Relaxed surfaces of Nb4B3C2 (Cmcm)

Miller indices refer to the conventional cell with roughly a = 3.2 Å, b = 37.5 Å, c = 3.1 Å. A slab's termination, or an adsorbate's site, needn't be the most stable one. Unless it was free, the lattice is the bulk crystal's, which may come from another functional.

A (010) slab (6 B, 4 C and 8 Nb atoms), relaxed in RPBE:
18
Lattice="3.1568 0 0 0 3.2572 0 0 0 31.4716" pbc="T T F"
C 0.789 1.629 7.388
Nb 2.368 0 7.532
C 2.368 0 9.588
Nb 0.789 1.629 9.648
Nb 2.368 0 11.742
B 0.789 1.629 12.495
B 2.368 1.629 13.454
Nb 0.789 0 14.375
B 2.368 1.629 15.289
B 0.789 1.629 16.182
Nb 2.368 0 17.097
B 0.789 1.629 18.017
B 2.368 1.629 18.977
Nb 0.789 0 19.729
Nb 2.368 1.629 21.823
C 0.789 0 21.884
Nb 0.789 0 23.939
C 2.368 1.629 24.084

A (010) slab with H added as an adsorbate (24 B, 16 C, 1 H and 32 Nb atoms), relaxed in RPBE with the first 56 atoms held:
73
Lattice="0 6.5144 0 -6.3136 -3.2572 0 0 0 31.4716" pbc="T T F"
C -5.524 -1.629 6.138
C -5.524 1.629 6.138
C -2.368 1.629 6.138
C -2.368 4.886 6.138
Nb -3.946 0 6.282
Nb -0.789 0 6.282
Nb -3.946 3.257 6.282
Nb -0.789 3.257 6.282
C -3.946 0 8.338
C -0.789 0 8.338
C -3.946 3.257 8.338
C -0.789 3.257 8.338
Nb -5.524 -1.629 8.398
Nb -5.524 1.629 8.398
Nb -2.368 1.629 8.398
Nb -2.368 4.886 8.398
Nb -3.946 0 10.492
Nb -0.789 0 10.492
Nb -3.946 3.257 10.492
Nb -0.789 3.257 10.492
B -5.524 -1.629 11.245
B -5.524 1.629 11.245
B -2.368 1.629 11.245
B -2.368 4.886 11.245
B -3.946 -1.629 12.204
B -3.946 1.629 12.204
B -0.789 1.629 12.204
B -0.789 4.886 12.204
Nb -5.524 0 13.125
Nb -2.368 0 13.125
Nb -5.524 3.257 13.125
Nb -2.368 3.257 13.125
B -3.946 -1.629 14.039
B -3.946 1.629 14.039
B -0.789 1.629 14.039
B -0.789 4.886 14.039
B -5.524 -1.629 14.932
B -5.524 1.629 14.932
B -2.368 1.629 14.932
B -2.368 4.886 14.932
Nb -3.946 0 15.847
Nb -0.789 0 15.847
Nb -3.946 3.257 15.847
Nb -0.789 3.257 15.847
B -5.524 -1.629 16.767
B -5.524 1.629 16.767
B -2.368 1.629 16.767
B -2.368 4.886 16.767
B -3.946 -1.629 17.727
B -3.946 1.629 17.727
B -0.789 1.629 17.727
B -0.789 4.886 17.727
Nb -5.524 0 18.479
Nb -2.368 0 18.479
Nb -5.524 3.257 18.479
Nb -2.368 3.257 18.479
Nb -3.966 -1.646 20.597
C -2.373 0 20.643
Nb -3.966 1.646 20.597
Nb -0.769 1.611 20.597
C -5.524 3.257 20.624
C -2.362 3.257 20.643
Nb -0.769 4.904 20.597
C -5.524 0 20.653
Nb -5.524 0 22.719
Nb -2.371 0 22.702
Nb -2.364 3.257 22.702
C -3.937 -1.618 22.829
C -3.937 1.618 22.829
C -0.798 1.639 22.829
Nb -5.524 3.257 22.841
C -0.798 4.876 22.829
H -5.524 3.257 24.692

A (010) slab with H added as an adsorbate (24 B, 16 C, 1 H and 32 Nb atoms), relaxed in RPBE with the first 56 atoms held:
73
Lattice="0 6.5144 0 -6.3136 -3.2572 0 0 0 31.4716" pbc="T T F"
C -5.524 -1.629 6.138
C -5.524 1.629 6.138
C -2.368 1.629 6.138
C -2.368 4.886 6.138
Nb -3.946 0 6.282
Nb -0.789 0 6.282
Nb -3.946 3.257 6.282
Nb -0.789 3.257 6.282
C -3.946 0 8.338
C -0.789 0 8.338
C -3.946 3.257 8.338
C -0.789 3.257 8.338
Nb -5.524 -1.629 8.398
Nb -5.524 1.629 8.398
Nb -2.368 1.629 8.398
Nb -2.368 4.886 8.398
Nb -3.946 0 10.492
Nb -0.789 0 10.492
Nb -3.946 3.257 10.492
Nb -0.789 3.257 10.492
B -5.524 -1.629 11.245
B -5.524 1.629 11.245
B -2.368 1.629 11.245
B -2.368 4.886 11.245
B -3.946 -1.629 12.204
B -3.946 1.629 12.204
B -0.789 1.629 12.204
B -0.789 4.886 12.204
Nb -5.524 0 13.125
Nb -2.368 0 13.125
Nb -5.524 3.257 13.125
Nb -2.368 3.257 13.125
B -3.946 -1.629 14.039
B -3.946 1.629 14.039
B -0.789 1.629 14.039
B -0.789 4.886 14.039
B -5.524 -1.629 14.932
B -5.524 1.629 14.932
B -2.368 1.629 14.932
B -2.368 4.886 14.932
Nb -3.946 0 15.847
Nb -0.789 0 15.847
Nb -3.946 3.257 15.847
Nb -0.789 3.257 15.847
B -5.524 -1.629 16.767
B -5.524 1.629 16.767
B -2.368 1.629 16.767
B -2.368 4.886 16.767
B -3.946 -1.629 17.727
B -3.946 1.629 17.727
B -0.789 1.629 17.727
B -0.789 4.886 17.727
Nb -5.524 0 18.479
Nb -2.368 0 18.479
Nb -5.524 3.257 18.479
Nb -2.368 3.257 18.479
Nb -3.946 -1.647 20.618
C -5.519 0 20.622
C -2.373 0 20.622
Nb -3.946 1.632 20.558
Nb -0.785 1.631 20.561
C -5.532 3.25 20.626
C -2.361 3.25 20.626
Nb -0.794 4.888 20.561
Nb -5.53 0.054 22.675
Nb -2.363 0.054 22.675
Nb -5.586 3.208 22.673
Nb -2.306 3.208 22.673
C -0.795 1.643 22.842
C -3.946 1.651 22.839
C -0.784 4.9 22.841
C -3.946 -1.551 22.949
H -3.951 4.336 23.905
